Relaxed crystal structures

LiMoF4 (Cmmm), relaxed in r2SCAN+U:
{"group": "Cmmm", "cell": {"a": 6.633, "b": 6.616, "c": 3.269}, "sites": [["Mo", "2a", 0, 0, 0], ["Li", "2c", 0.5, 0, 0.5], ["F", "4g", 0.3062, 0, 0], ["F", "4j", 0, 0.1971, 0.5]]}

Li2MoF5 (C2/m), relaxed in r2SCAN+U:
{"group": "C2/m", "cell": {"a": 9.929, "b": 3.019, "c": 7.536, "beta": 123.08}, "sites": [["Mo", "2a", 0, 0, 0], ["Li", "4i", 0.1052, 0.5, 0.4605], ["F", "4i", 0.1007, 0.5, 0.9198], ["F", "4i", 0.1727, 0, 0.3163], ["F", "2c", 0, 0, 0.5]]}

LiMgMoF6 (Cm), relaxed in r2SCAN+U:
{"group": "Cm", "cell": {"a": 16.066, "b": 3.233, "c": 3.939, "beta": 88.95}, "sites": [["Mo", "2a", 0, 0, 0], ["Li", "2a", 0.6854, 0, 0.2658], ["Mg", "2a", 0.2966, 0, 0.7567], ["F", "2a", 0.111, 0, 0.2331], ["F", "2a", 0.8817, 0, 0.7699], ["F", "2a", 0.5491, 0, 0.7434], ["F", "2a", 0.4487, 0, 0.2548], ["F", "2a", 0.223, -0.5, 0.7583], ["F", "2a", 0.7795, -0.5, 0.2584]]}

LiMgMoF6 (Cm), relaxed in r2SCAN+U:
{"group": "Cm", "cell": {"a": 14.527, "b": 3.151, "c": 4.812, "beta": 97.83}, "sites": [["Mg", "2a", 0, 0, 0], ["Li", "2a", 0.6239, 0, 0.5478], ["Mo", "2a", 0.3219, 0, 0.4236], ["F", "2a", 0.0742, 0, 0.3509], ["F", "2a", 0.8959, 0, 0.6459], ["F", "2a", 0.5499, 0, 0.8379], ["F", "2a", 0.4175, 0, 0.1314], ["F", "2a", 0.2298, 0, 0.6902], ["F", "2a", 0.7502, 0, 0.2211]]}

CsMoF3 (I4/mcm), relaxed in r2SCAN+U:
{"group": "I4/mcm", "cell": {"a": 6.803, "c": 8.565}, "sites": [["Cs", "4a", 0, 0, 0.25], ["Mo", "4d", 0, 0.5, 0], ["F", "4b", 0, 0.5, 0.25], ["F", "8h", 0.2179, 0.7179, 0]]}

K2MoF5 (P4/mmm), relaxed in r2SCAN+U:
{"group": "P4/mmm", "cell": {"a": 6.099, "c": 4.074}, "sites": [["Mo", "1a", 0, 0, 0], ["K", "2e", 0, 0.5, 0.5], ["F", "1b", 0, 0, 0.5], ["F", "4j", 0.2364, 0.2364, 0]]}

LiMoF4 (P2/m), relaxed in r2SCAN+U:
{"group": "P2/m", "cell": {"a": 5.615, "b": 3.287, "c": 4.398, "beta": 64.68}, "sites": [["Mo", "1a", 0, 0, 0], ["Li", "1e", 0.5, 0.5, 0], ["F", "2m", 0.2552, 0, 0.2187], ["F", "2n", 0.7641, 0.5, 0.2426]]}

MoF4 (Cmmm), relaxed in r2SCAN+U:
{"group": "Cmmm", "cell": {"a": 6.556, "b": 4.969, "c": 3.511}, "sites": [["Mo", "2a", 0, 0, 0], ["F", "4e", 0.25, 0.25, 0], ["F", "4j", 0, 0.2247, 0.5]]}

MoF4 (Im-3m), relaxed in r2SCAN+U:
{"group": "Im-3m", "cell": {"a": 4.781}, "sites": [["Mo", "2a", 0, 0, 0], ["F", "8c", 0.25, 0.25, 0.25]]}
